Relaxed structures: I4/mmm Bi2O2Te(103) on Cmce Bi2TeO6(111)

2 cells of Bi2O2Te(103) on 1 of Bi2TeO6(111), with [010] along [10-1]; the film is strained by −2.9% and −4.6% in the plane and +3.9% along its normal. The learned potential PET-MAD placed the film on the substrate, for up to three pairs of terminations. DFT then relaxed up to 6 Å on each side of the interface, with the rest of the substrate held and the rest of the film rigid, and the same atoms of each slab alone.

The interface (52 Bi, 92 O and 26 Te atoms), relaxed in r2SCAN+rVV10:
170
Lattice="7.591 0 0 -1.8938 8.4611 0 0 0 56" pbc="T T F"
O 2.415 4.048 7.028
Bi 3.683 1.996 7.163
Bi -0.098 1.987 7.34
O 1.798 0.801 7.394
O 5.729 0.807 7.365
O 5.335 3.479 7.902
O 1.575 6.793 7.93
O 5.987 6.896 8.169
O -0.036 4.543 8.338
Te 1.942 5.052 8.555
Te 5.71 5.142 8.648
O 3.85 5.539 8.965
O 3.783 1.239 9.196
O -0.043 1.168 9.297
Bi 0.11 8.163 9.261
O 1.984 3.424 9.54
Bi 3.811 8.377 9.546
O 1.662 5.993 10.303
O 5.963 4.871 10.49
Bi 3.697 2.671 11.043
Bi 0.144 2.721 11.08
O 5.632 1.395 11.241
O 1.931 1.419 11.298
O 5.349 7.519 11.369
Te 1.878 5.907 12.244
Te 5.673 5.907 12.244
O -0.031 6.384 12.249
O 2.182 7.759 12.166
O 3.776 5.477 12.343
O 1.599 4.069 12.382
O 5.952 4.194 12.923
O -0.02 1.908 13.164
O 3.776 1.871 13.173
Bi 5.637 0.627 13.421
Bi 1.915 0.644 13.493
O 5.677 6.763 13.994
O 1.882 5.902 14.192
Bi -0.053 3.561 14.694
Bi 3.816 3.577 14.765
O 1.882 2.296 15.022
O 5.677 2.334 15.014
O 3.501 0.011 15.263
O 0.263 0.135 15.805
O 3.784 7.189 15.844
Te 1.886 6.758 15.943
Te 5.681 6.758 15.943
O -0.012 6.328 16.042
O 5.403 4.921 16.081
O 2.164 5.045 16.622
O -0.012 2.722 16.872
O 3.784 2.759 16.863
Bi 1.849 1.478 17.12
Bi 5.718 1.495 17.192
O 1.89 7.614 17.693
O 5.685 6.754 17.891
Bi 3.751 4.412 18.392
Bi 0.029 4.429 18.464
O 5.685 3.148 18.721
O 1.89 3.185 18.712
O 7.305 0.862 18.962
O 0.002 8.04 19.366
O 4.086 0.962 19.529
Te 1.879 7.591 19.663
Te 5.731 7.615 19.67
O 1.671 5.745 19.761
O 3.825 7.198 19.929
O 6.114 5.884 20.302
O 3.791 3.53 20.549
O 0.016 3.607 20.532
Bi 5.685 2.288 20.75
Bi 1.893 2.365 20.794
O 0.298 0.056 21.427
O 1.458 7.632 21.594
Bi 3.781 5.25 22.222
Bi -0.181 5.312 22.191
O 5.701 3.918 22.391
O 1.877 3.911 22.485
O 5.604 0.137 22.609
O 3.542 1.723 22.844
O 5.596 6.437 23.037
O 0.158 1.982 23.18
Te 1.969 8.335 23.382
Te 5.585 8.34 23.358
O 2.395 6.509 23.827
O 0.112 8.291 23.879
Bi 2.002 2.648 24.166
O 3.867 4.306 24.29
Bi 5.74 3.032 24.375
O -0.467 4.599 24.712
O 4.41 0.451 25.11
Bi 3.022 5.758 25.876
O 4.895 6.823 26.004
O 0.939 6.723 26.274
Bi -0.816 5.622 26.669
Bi 2.993 0.265 27.022
Bi 6.672 0.293 27.129
Te 1.035 3.149 27.517
Te 4.646 3.149 27.494
O 2.924 7.841 27.907
O -1.01 7.818 27.963
O 2.886 0.661 29.425
O 6.643 0.703 29.388
Bi 2.857 2.876 30.232
Bi 6.657 2.901 30.22
Bi -0.919 8.173 30.16
Bi 2.869 8.182 30.198
Te 0.968 5.55 30.31
Te 4.768 5.539 30.352
O 0.96 1.908 31.094
O 4.776 1.892 31.104
O 2.868 3.295 32.51
O 6.663 3.295 32.51
Bi -0.927 5.531 33.222
Bi 2.868 5.531 33.222
Te 0.972 8.169 33.304
Te 4.767 8.169 33.304
Bi 0.97 2.349 33.386
Bi 4.766 2.349 33.386
O 0.971 4.584 34.096
O 4.766 4.584 34.096
O -0.926 5.942 35.521
O 2.869 5.942 35.521
Bi -0.926 8.178 36.233
Bi 2.869 8.178 36.233
Te 2.867 2.355 36.315
Te 6.662 2.355 36.315
Bi 0.972 4.996 36.397
Bi 4.767 4.996 36.397
O 0.972 7.231 37.107
O 4.767 7.231 37.107
O 0.969 0.128 38.532
O 4.764 0.128 38.532
Bi 0.969 2.365 39.244
Bi 4.764 2.365 39.244
Te -0.927 5.002 39.326
Te 2.868 5.002 39.326
Bi 0.973 7.643 39.409
Bi 4.768 7.643 39.409
O 2.867 1.417 40.119
O 6.662 1.417 40.119
O 0.97 2.775 41.544
O 4.765 2.775 41.544
Bi 0.97 5.012 42.256
Bi 4.766 5.012 42.256
Te -0.926 7.649 42.337
Te 2.869 7.649 42.337
Bi 2.868 1.829 42.42
Bi 6.663 1.829 42.42
O 2.868 4.064 43.13
O 6.664 4.064 43.13
O 0.972 5.481 44.528
O 4.768 5.481 44.528
Bi 0.971 7.686 45.153
Bi 4.767 7.686 45.153
Te 0.968 1.88 45.325
Te 4.764 1.88 45.325
Bi -0.924 4.53 45.493
Bi 2.872 4.53 45.493
O -0.926 6.797 46.095
O 2.87 6.797 46.095
O 0.969 8.113 47.461
O 4.764 8.113 47.461
Bi 2.859 1.801 48.112
Bi 6.654 1.801 48.112
Te 0.962 4.597 48.267
Te 4.758 4.597 48.267
Bi -0.928 7.167 48.324
Bi 2.867 7.167 48.324
O 0.963 0.936 48.96
O 4.758 0.936 48.96

The strained slab of I4/mmm Bi2O2Te(103) alone (32 Bi, 32 O and 16 Te atoms), relaxed in r2SCAN+rVV10:
80
Lattice="7.591 0 0 -1.8938 8.4611 0 0 0 35.84" pbc="T T F"
O 0.985 6.515 6.725
O 4.78 6.515 6.724
Bi 2.874 0.338 7.407
Bi 6.67 0.338 7.408
Te 0.983 2.848 7.504
Te 4.778 2.848 7.504
Bi -0.909 5.693 7.58
Bi 2.886 5.692 7.58
O -0.914 7.817 8.28
O 2.881 7.816 8.279
O 2.877 0.674 9.626
O 6.673 0.674 9.626
Bi 2.875 2.949 10.252
Bi 6.671 2.949 10.252
Te 0.98 5.59 10.374
Te 4.775 5.589 10.374
Bi -0.912 8.255 10.561
Bi 2.883 8.255 10.561
O 0.98 1.993 11.213
O 4.776 1.993 11.213
O 2.877 3.406 12.608
O 6.673 3.406 12.608
Bi -0.918 5.642 13.32
Bi 2.877 5.642 13.32
Te 0.981 8.28 13.402
Te 4.777 8.28 13.402
Bi 0.98 2.46 13.485
Bi 4.775 2.46 13.485
O 0.98 4.695 14.195
O 4.776 4.695 14.195
O -0.917 6.053 15.62
O 2.878 6.053 15.62
Bi -0.917 8.29 16.332
Bi 2.879 8.29 16.332
Te 2.876 2.466 16.414
Te 6.672 2.466 16.414
Bi 0.981 5.107 16.496
Bi 4.777 5.107 16.496
O 0.981 7.342 17.206
O 4.777 7.342 17.206
O 0.978 0.239 18.631
O 4.774 0.239 18.631
Bi 0.978 2.476 19.343
Bi 4.774 2.476 19.343
Te -0.918 5.113 19.425
Te 2.877 5.113 19.425
Bi 0.982 7.754 19.507
Bi 4.778 7.754 19.507
O 2.876 1.528 20.217
O 6.672 1.528 20.217
O 0.979 2.886 21.642
O 4.775 2.886 21.642
Bi 0.979 5.123 22.354
Bi 4.775 5.123 22.354
Te -0.917 7.76 22.436
Te 2.879 7.76 22.436
Bi 2.877 1.94 22.518
Bi 6.673 1.94 22.518
O -0.918 4.176 23.229
O 2.878 4.176 23.229
O 0.982 5.592 24.627
O 4.777 5.592 24.627
Bi 0.981 7.797 25.252
Bi 4.776 7.797 25.252
Te 0.977 1.992 25.424
Te 4.773 1.992 25.424
Bi -0.914 4.641 25.592
Bi 2.881 4.641 25.592
O -0.916 6.908 26.194
O 2.879 6.908 26.194
O 0.978 8.224 27.56
O 4.774 8.224 27.56
Bi 2.868 1.912 28.211
Bi 6.663 1.912 28.211
Te 0.972 4.708 28.366
Te 4.767 4.708 28.366
Bi -0.919 7.278 28.423
Bi 2.876 7.278 28.423
O 0.972 1.047 29.059
O 4.768 1.047 29.059

The interface (52 Bi, 92 O and 26 Te atoms), relaxed in r2SCAN+rVV10:
170
Lattice="7.591 0 0 -1.8938 8.4611 0 0 0 56" pbc="T T F"
O 5.007 4.561 6.968
Bi 0.14 1.989 7.447
O 1.85 0.783 7.53
O 5.882 0.809 7.542
Bi 4.16 2.17 7.507
O 1.673 6.871 7.872
O 2.172 3.449 8.334
O -0.099 4.643 8.364
O 5.749 6.951 8.605
Te 5.538 5.077 8.668
Te 1.807 5.241 8.675
O 5.341 3.182 9.105
O 3.663 5.498 9.297
O 3.793 1.149 9.415
O 0.042 1.195 9.459
Bi 0.048 8.316 9.488
Bi 3.989 8.23 9.623
O 1.301 5.634 10.442
O 5.969 5.063 10.609
Bi 3.827 2.638 11.11
Bi 0.008 2.745 11.243
O 1.903 1.464 11.354
O 5.691 1.461 11.438
O 5.313 7.604 11.608
O 2.243 7.712 12.074
Te 1.878 5.907 12.349
Te 5.673 5.907 12.349
O 3.776 5.477 12.448
O 1.599 4.069 12.487
O -0.013 6.421 12.454
O 5.952 4.194 13.028
O -0.02 1.908 13.269
O 3.776 1.871 13.278
Bi 5.637 0.627 13.527
Bi 1.915 0.644 13.598
O 5.677 6.763 14.099
O 1.882 5.902 14.297
Bi -0.053 3.561 14.799
Bi 3.816 3.577 14.87
O 1.882 2.296 15.127
O 5.677 2.334 15.119
O 3.501 0.011 15.368
O 0.263 0.135 15.91
O 3.784 7.189 15.949
Te 1.886 6.758 16.048
Te 5.681 6.758 16.048
O -0.012 6.328 16.147
O 5.403 4.921 16.186
O 2.164 5.045 16.727
O -0.012 2.722 16.977
O 3.784 2.759 16.968
Bi 1.849 1.478 17.225
Bi 5.718 1.495 17.297
O 1.89 7.614 17.798
O 5.685 6.754 17.996
Bi 3.751 4.412 18.497
Bi 0.029 4.429 18.569
O 5.685 3.148 18.826
O 1.89 3.185 18.817
O 7.305 0.862 19.067
O -0.024 8.017 19.446
O 4.066 1.007 19.53
Te 1.867 7.612 19.744
O 1.668 5.745 19.829
Te 5.712 7.606 19.768
O 3.804 7.264 20.019
O 5.984 5.87 20.427
O 3.831 3.52 20.692
O 0.027 3.555 20.666
Bi 5.684 2.236 20.819
Bi 1.946 2.323 20.955
O 0.24 0.027 21.526
O 1.58 7.75 21.602
Bi -0.037 5.231 22.236
Bi 3.909 5.215 22.288
O 1.921 3.963 22.504
O 5.725 3.952 22.482
O 3.442 1.613 23.216
O 5.768 0.552 23.266
O 0.413 1.788 23.391
O 5.444 6.568 23.402
Te 5.688 8.409 23.507
Te 1.997 8.287 23.604
O -0.06 8.004 24.087
O 0.006 4.385 24.337
O 3.89 4.383 24.351
Bi 1.921 3.126 24.494
Bi 5.763 3.243 24.563
O 5.418 8.458 25.451
O 3.918 0.165 25.599
Bi -0.1 7.986 26.44
O 1.814 1.634 26.888
Bi 3.702 7.91 26.975
O 5.649 1.585 27.082
Te 6.134 5.024 27.37
Te 1.353 5.101 27.476
Bi -0.041 2.123 28.142
Bi 3.709 2.177 28.054
O 5.635 8.425 28.316
O 3.746 0.083 28.358
O 3.723 6.908 29.772
O -0.06 6.974 29.973
Bi 1.85 7.915 30.534
Bi 5.617 7.893 30.506
Bi 3.732 4.848 30.638
Bi -0.048 4.864 30.631
Te 1.864 2.116 30.674
Te 5.612 2.159 30.667
O 1.866 5.707 31.488
O 5.599 5.717 31.467
O -0.061 4.369 32.896
O 3.734 4.369 32.896
Bi -0.061 2.133 33.608
Bi 3.734 2.133 33.608
Te -0.059 7.957 33.69
Te 3.737 7.957 33.69
Bi 1.836 5.316 33.772
Bi 5.632 5.316 33.772
O 1.836 3.08 34.482
O 5.632 3.08 34.482
O -0.062 1.722 35.907
O 3.733 1.722 35.907
Bi 1.839 7.947 36.619
Bi 5.635 7.947 36.619
Te -0.06 5.309 36.701
Te 3.735 5.309 36.701
Bi 1.835 2.668 36.783
Bi 5.631 2.668 36.783
O 1.835 0.433 37.493
O 5.63 0.433 37.493
O 1.838 7.536 38.918
O 5.634 7.536 38.918
Bi 1.838 5.3 39.63
Bi 5.633 5.3 39.63
Te -0.061 2.662 39.712
Te 3.734 2.662 39.712
Bi 1.834 0.021 39.795
Bi 5.629 0.021 39.795
O -0.06 6.247 40.505
O 3.735 6.247 40.505
O 1.837 4.889 41.93
O 5.632 4.889 41.93
Bi 1.837 2.652 42.642
Bi 5.632 2.652 42.642
Te 3.733 0.015 42.724
Te 7.528 0.015 42.724
Bi -0.061 5.835 42.806
Bi 3.734 5.835 42.806
O -0.061 3.6 43.516
O 3.734 3.6 43.516
O 1.835 2.183 44.914
O 5.63 2.183 44.914
Bi -0.058 8.439 45.539
Bi 3.737 8.439 45.539
Te 1.839 5.784 45.711
Te 5.634 5.784 45.711
Bi -0.065 3.134 45.879
Bi 3.731 3.134 45.879
O -0.063 0.868 46.481
O 3.733 0.868 46.481
O -0.056 8.012 47.847
O 3.74 8.012 47.847
Bi -0.052 5.863 48.498
Bi 3.744 5.863 48.498
Bi -0.06 0.497 48.71
Bi 3.735 0.497 48.71
Te 1.844 3.067 48.654
Te 5.64 3.067 48.654
O 1.844 6.728 49.346
O 5.639 6.728 49.346
